Relaxed surfaces of Te5Bi4S (R-3m)

Miller indices refer to the conventional cell with roughly a = 4.3 Å, c = 62.4 Å. A slab's termination, or an adsorbate's site, needn't be the most stable one. Unless it was free, the lattice is the bulk crystal's, which may come from another functional.

A (0001) slab (4 Bi, 1 S and 5 Te atoms), relaxed in r2SCAN+rVV10 with the first 4 atoms held:
10
Lattice="4.3236 0 0 -2.1618 3.7443 0 0 0 32.0481" pbc="T T F"
Bi 0 0 12.375
Te 0 2.496 14.119
Te 2.162 1.248 17.186
Bi 0 0 18.93
Te 0 0 7.24
Bi 0 2.496 8.976
S 2.162 1.248 10.683
Te 0 2.496 20.999
Bi 2.162 1.248 23.072
Te 0 0 24.811

A (1 0 -1 10) slab (16 Bi, 4 S and 20 Te atoms), relaxed in r2SCAN+rVV10:
40
Lattice="4.3236 0 0 0 24.1335 0 0 0 24.7842" pbc="T T F"
Te 2.162 17.483 7.203
Te 0 5.77 7.329
Te 2.162 22.179 7.411
Bi 0 19.439 7.461
Bi 2.162 7.728 7.61
Bi 0 0.291 7.823
Te 2.162 2.583 7.779
S 0 10.149 7.867
Te 0 14.325 7.915
Bi 2.162 12.058 7.972
Te 0 19.576 10.427
Bi 2.162 21.736 10.476
Te 2.162 7.758 10.575
Bi 0 9.894 10.581
S 2.162 12.021 10.556
Te 0 0.055 10.74
Bi 2.162 2.645 10.7
Bi 0 14.316 10.818
Te 2.162 16.367 11.022
Te 0 4.672 11.138
Te 2.162 21.398 13.646
Te 0 9.703 13.763
Te 2.162 1.881 14.044
Bi 2.162 11.754 13.967
Bi 0 23.425 14.084
S 0 14.049 14.228
Bi 2.162 16.176 14.203
Te 0 18.312 14.209
Bi 0 4.334 14.309
Te 2.162 6.494 14.357
Bi 0 14.012 16.812
Te 2.162 11.745 16.87
S 2.162 15.921 16.917
Bi 2.162 1.646 16.962
Te 0 23.487 17.005
Bi 0 18.342 17.174
Bi 2.162 6.631 17.323
Te 0 3.891 17.373
Te 2.162 20.3 17.456
Te 0 8.587 17.581

A (10-17) slab (16 Bi, 4 S and 20 Te atoms), relaxed in r2SCAN+rVV10 with the first 15 atoms held:
40
Lattice="4.3236 0 0 -2.1618 22.4272 0 0 0 28.2995" pbc="T T F"
Bi 2.162 20.446 11.833
Te 2.162 0.111 12.304
Te 0 3.422 12.258
Bi 2.162 5.515 12.728
S 0 7.567 13.215
Bi 2.162 9.619 13.703
Te 2.162 15.023 14.127
Te 0 11.712 14.172
Bi 0 17.115 14.597
Te 2.162 19.51 14.94
Bi 0 21.904 15.282
Te 2.162 4.881 15.707
Te 0 1.57 15.752
Bi 0 6.974 16.177
S 2.162 9.026 16.664
Te 2.162 11.759 7.196
Bi 0 13.663 7.719
Te 2.162 16.374 7.953
Bi 0 18.593 8.546
Te 2.162 1.978 8.817
Te 2.162 20.843 8.903
Bi 0.001 3.895 9.341
S 2.163 6.243 10.016
Bi 0.001 8.031 10.56
Te -0.001 13.428 10.685
Te 2.163 10.264 10.835
Bi 2.162 15.533 10.975
Te 0 18.003 11.409
Bi -0.001 11.224 17.21
Te -0.001 16.65 17.498
Te 2.161 13.305 17.574
Bi 2.161 18.926 17.835
Te 0 21.074 18.408
Bi -0.001 1.287 18.72
Te -0.001 6.385 19.06
Te 2.161 3.195 19.239
Bi 2.161 8.611 19.293
S -0.002 10.441 19.866
Bi 2.161 12.77 20.503
Te -0.001 14.649 21.1

A (10-14) slab (12 Bi, 3 S and 15 Te atoms), relaxed in r2SCAN+rVV10:
30
Lattice="4.3236 0 0 0 21.2502 0 0 0 24.9733" pbc="T T F"
Te 0 17.003 6.948
Te 0 6.486 7.386
Bi 2.162 18.756 7.84
Bi 2.162 8.247 8.28
Te 0 0.094 8.747
S 0 10.433 9.278
Bi 2.162 2.178 9.741
Bi 2.162 12.339 9.875
Te 0 14.452 10.168
Te 0 4.181 10.594
Te 2.162 17.839 10.665
Te 2.162 7.33 11.114
Bi 0 19.829 11.458
Bi 0 9.348 11.741
Te 2.162 0.88 12.487
S 2.162 11.505 12.487
Bi 0 13.662 13.232
Bi 0 3.181 13.515
Te 2.162 15.68 13.859
Te 2.162 5.171 14.308
Te 0 18.829 14.38
Te 0 8.558 14.805
Bi 2.162 10.671 15.098
Bi 2.162 20.831 15.232
S 0 12.576 15.695
Te 0 1.665 16.226
Bi 2.162 14.762 16.693
Bi 2.162 4.253 17.134
Te 0 16.523 17.587
Te 0 6.007 18.025
